Relaxed crystal structures

SrPt4As6 (C2/c), relaxed in HSE06:
{"group": "C2/c", "cell": {"a": 8.618, "b": 8.339, "c": 11.998, "beta": 90.95}, "sites": [["Sr", "4e", 0, 0.0972, 0.25], ["Pt", "4a", 0, 0, 0], ["Pt", "4b", 0, 0.5, 0], ["Pt", "8f", 0.2151, 0.2087, 0.7502], ["As", "8f", 0.1156, 0.4796, 0.6917], ["As", "8f", 0.1314, 0.2465, 0.9453], ["As", "8f", 0.2483, 0.3714, 0.444]]}

SrPt4As6 (R-3), relaxed in HSE06:
{"group": "R-3", "cell": {"a": 8.622, "c": 10.051}, "sites": [["Sr", "3a", 0, 0, 0], ["Pt", "3b", 0, 0, 0.5], ["Pt", "9d", 0.5, 0, 0.5], ["As", "18f", 0.0921, 0.6801, 0.2942]]}

Sr4PtAs2 (I-42d), relaxed in HSE06:
{"group": "I-42d", "cell": {"a": 9.428, "c": 9.406}, "sites": [["Pt", "4a", 0, 0, 0], ["As", "8d", 0.366, 0.25, 0.125], ["Sr", "16e", 0.0698, 0.3176, 0.94]]}

SrPt2As2 (P21/c), relaxed in HSE06:
{"group": "P2_1/c", "cell": {"a": 6.091, "b": 6.05, "c": 6.182, "beta": 106.15}, "sites": [["Sr", "2d", 0.5, 0, 0.5], ["Pt", "2b", 0.5, 0, 0], ["Pt", "2c", 0, 0, 0.5], ["As", "4e", 0.9024, 0.1201, 0.1046]]}

SrPtAs2 (P21/c), relaxed in r2SCAN:
{"group": "P2_1/c", "cell": {"a": 6.308, "b": 6.101, "c": 6.229, "beta": 123.29}, "sites": [["Sr", "2d", 0.5, 0, 0.5], ["Pt", "2c", 0, 0, 0.5], ["As", "4e", 0.902, 0.1263, 0.0787]]}

Sr3As4 (Fdd2), relaxed in HSE06:
{"group": "Fdd2", "cell": {"a": 14.891, "b": 17.962, "c": 6.02}, "sites": [["Sr", "8a", 0, 0, 0], ["Sr", "16b", 0.0021, 0.3326, 0.0292], ["As", "16b", 0.415, -0.0027, 0.0001], ["As", "16b", 0.4132, 0.3289, 0.0175]]}

Sr3PtAs2 (R-3c), relaxed in HSE06:
{"group": "R-3c", "cell": {"a": 8.335, "c": 18.167}, "sites": [["Pt", "6b", 0, 0, 0], ["As", "12c", 0, 0, 0.1378], ["Sr", "18e", 0.3003, 0, 0.25]]}

Sr3Pt3As2 (R-3m), relaxed in HSE06:
{"group": "R-3m", "cell": {"a": 5.686, "c": 19.565}, "sites": [["Pt", "9e", 0.5, 0, 0], ["As", "6c", 0, 0, 0.2366], ["Sr", "6c", 0, 0, 0.0815], ["Sr", "3b", 0, 0, 0.5]]}

SrPt2As2 (Pbcn), relaxed in HSE06:
{"group": "Pbcn", "cell": {"a": 6.043, "b": 6.182, "c": 11.728}, "sites": [["Sr", "4c", 0, 0.3654, 0.25], ["Pt", "4c", 0, 0.8797, 0.25], ["Pt", "4b", 0, 0.5, 0], ["As", "8d", 0.1194, 0.1311, 0.9507]]}

Sr4PtAs2 (I-42d), relaxed in r2SCAN:
{"group": "I-42d", "cell": {"a": 9.404, "c": 9.373}, "sites": [["Pt", "4a", 0, 0, 0], ["As", "8d", 0.3674, 0.25, 0.125], ["Sr", "16e", 0.0701, 0.3179, 0.9413]]}
